Relaxed structures: Pnma ZrGe(001) on P63/mmc Ru(0001)

2 cells of ZrGe(001) on 9 of Ru(0001), with [1-10] along [11-20]; the film is strained by +3.7% and −1.0% in the plane and −0.8% along its normal. The learned potential PET-MAD placed the film on the substrate, for up to three pairs of terminations. DFT then relaxed up to 6 Å on each side of the interface, with the rest of the substrate held and the rest of the film rigid, and the same atoms of each slab alone.

The interface (20 Ge, 54 Ru and 20 Zr atoms), relaxed in r2SCAN+rVV10:
94
Lattice="8.0975 0 0 -4.0488 7.0126 0 0 0 38.4" pbc="T T F"
Ru 0.001 1.557 7.016
Ru 2.7 1.557 7.016
Ru 5.399 1.557 7.016
Ru -1.349 3.895 7.016
Ru 1.35 3.895 7.016
Ru 4.05 3.895 7.016
Ru -2.698 6.232 7.016
Ru 0.001 6.232 7.016
Ru 2.7 6.232 7.016
Ru 1.35 0.779 9.068
Ru 4.049 0.779 9.068
Ru 6.748 0.779 9.068
Ru 0 3.117 9.068
Ru 2.699 3.117 9.068
Ru 5.399 3.117 9.068
Ru -1.349 5.455 9.068
Ru 1.35 5.455 9.068
Ru 4.049 5.455 9.068
Ru -0.001 1.557 11.22
Ru 2.699 1.557 11.22
Ru 5.398 1.557 11.22
Ru -1.35 3.895 11.22
Ru 1.349 3.895 11.22
Ru 4.048 3.895 11.22
Ru -2.7 6.232 11.22
Ru -0.001 6.232 11.22
Ru 2.699 6.232 11.22
Ru 1.381 0.759 13.369
Ru 4.069 0.761 13.375
Ru 6.783 0.77 13.376
Ru 0.037 3.102 13.371
Ru 2.734 3.087 13.371
Ru 5.438 3.102 13.375
Ru -1.329 5.444 13.374
Ru 1.369 5.443 13.37
Ru 4.078 5.439 13.367
Ru 2.716 1.53 15.524
Ru 5.378 1.528 15.467
Ru 0.054 1.568 15.49
Ru -1.292 3.914 15.478
Ru 1.385 3.897 15.457
Ru 4.062 3.881 15.465
Ru -2.686 6.231 15.495
Ru -0.008 6.24 15.518
Ru 2.701 6.23 15.466
Ru 6.759 0.83 17.488
Ru 5.48 3.085 17.482
Ru 4.048 5.431 17.537
Ru 1.333 5.47 17.549
Ru 1.341 0.766 17.632
Ru 0.068 3.138 17.642
Ru 2.73 3.072 17.553
Ru -1.361 5.438 17.613
Ru 4.061 0.772 17.7
Ge -1.214 2.414 19.614
Ge 1.649 4.069 19.576
Ge -2.871 6.119 19.646
Zr 4.337 3.487 19.764
Zr 2.507 6.686 19.773
Ge 4.062 0.781 20.567
Zr 1.391 1.645 20.627
Zr -0.572 5.055 20.635
Zr 6.312 2.069 22.239
Ge 3.591 2.878 22.343
Zr 4.305 5.586 22.277
Ge 1.593 6.329 22.345
Ge 0.642 1.137 23.293
Ge -1.38 4.642 23.284
Zr 3.292 0.324 23.482
Zr 1.28 3.833 23.453
Zr 4.433 3.374 24.916
Zr 2.409 6.88 24.916
Ge -0.99 2.575 25.019
Ge -3.014 6.081 25.019
Ge 4.07 0.823 26.052
Ge 2.046 4.329 26.052
Zr 1.397 1.623 26.155
Zr -0.627 5.129 26.155
Zr 6.295 2.108 27.602
Zr 4.27 5.615 27.602
Ge 3.621 2.904 27.701
Ge 1.596 6.41 27.701
Zr 3.228 0.34 28.791
Ge 0.548 1.132 28.752
Zr 1.204 3.846 28.791
Ge -1.476 4.638 28.752
Zr 4.419 3.367 30.287
Zr 2.395 6.873 30.287
Ge -1.083 2.523 30.856
Ge -3.107 6.03 30.856
Zr 1.507 1.682 31.328
Zr -0.517 5.188 31.328
Ge 4.088 0.835 31.411
Ge 2.064 4.341 31.411

The strained slab of Pnma ZrGe(001) alone (20 Ge and 20 Zr atoms), relaxed in r2SCAN+rVV10:
40
Lattice="8.0975 0 0 -4.0488 7.0126 0 0 0 25.6" pbc="T T F"
Ge -0.909 2.618 6.881
Ge -2.933 6.124 6.881
Zr 4.618 3.474 6.977
Zr 2.593 6.98 6.977
Ge 4.05 0.808 7.607
Ge 2.025 4.314 7.607
Zr 1.413 1.616 8.073
Zr -0.611 5.122 8.073
Zr 6.333 2.101 9.522
Zr 4.308 5.608 9.522
Ge 3.675 2.905 9.586
Ge 1.651 6.412 9.586
Ge 0.651 1.16 10.641
Ge -1.373 4.667 10.641
Zr 3.333 0.368 10.669
Zr 1.309 3.874 10.669
Zr 4.491 3.379 12.181
Zr 2.467 6.886 12.181
Ge -0.932 2.58 12.285
Ge -2.956 6.086 12.285
Ge 4.129 0.828 13.318
Ge 2.104 4.334 13.318
Zr 1.455 1.628 13.42
Zr -0.569 5.135 13.42
Zr 6.353 2.114 14.868
Zr 4.328 5.62 14.868
Ge 3.679 2.91 14.967
Ge 1.655 6.416 14.967
Ge 0.606 1.137 16.018
Ge -1.418 4.644 16.018
Zr 3.286 0.345 16.057
Zr 1.262 3.852 16.057
Zr 4.478 3.372 17.552
Zr 2.453 6.879 17.552
Ge -1.025 2.529 18.122
Ge -3.049 6.035 18.122
Zr 1.565 1.688 18.594
Zr -0.459 5.194 18.594
Ge 4.146 0.841 18.677
Ge 2.122 4.347 18.677
